Relaxed surfaces of MgPb2Rh2 (P-3m1)

Miller indices refer to the conventional cell with roughly a = 4.7 Å, c = 5.6 Å. A slab's termination, or an adsorbate's site, needn't be the most stable one. Unless it was free, the lattice is the bulk crystal's, which may come from another functional.

A (0001) slab (3 Mg, 6 Pb and 6 Rh atoms), relaxed in r2SCAN:
15
Lattice="4.6005 0 0 -2.3002 3.9841 0 0 0 29.1726" pbc="T T F"
Pb 2.3 1.328 7.216
Rh 0 2.656 8.22
Mg 0 0 9.014
Rh 2.3 1.328 9.965
Pb 0 2.656 10.893
Pb 2.3 1.328 12.77
Rh 0 2.656 13.698
Mg 0 0 14.586
Rh 2.3 1.328 15.474
Pb 0 2.656 16.403
Pb 2.3 1.328 18.28
Rh 0 2.656 19.208
Mg 0 0 20.158
Rh 2.3 1.328 20.953
Pb 0 2.656 21.957
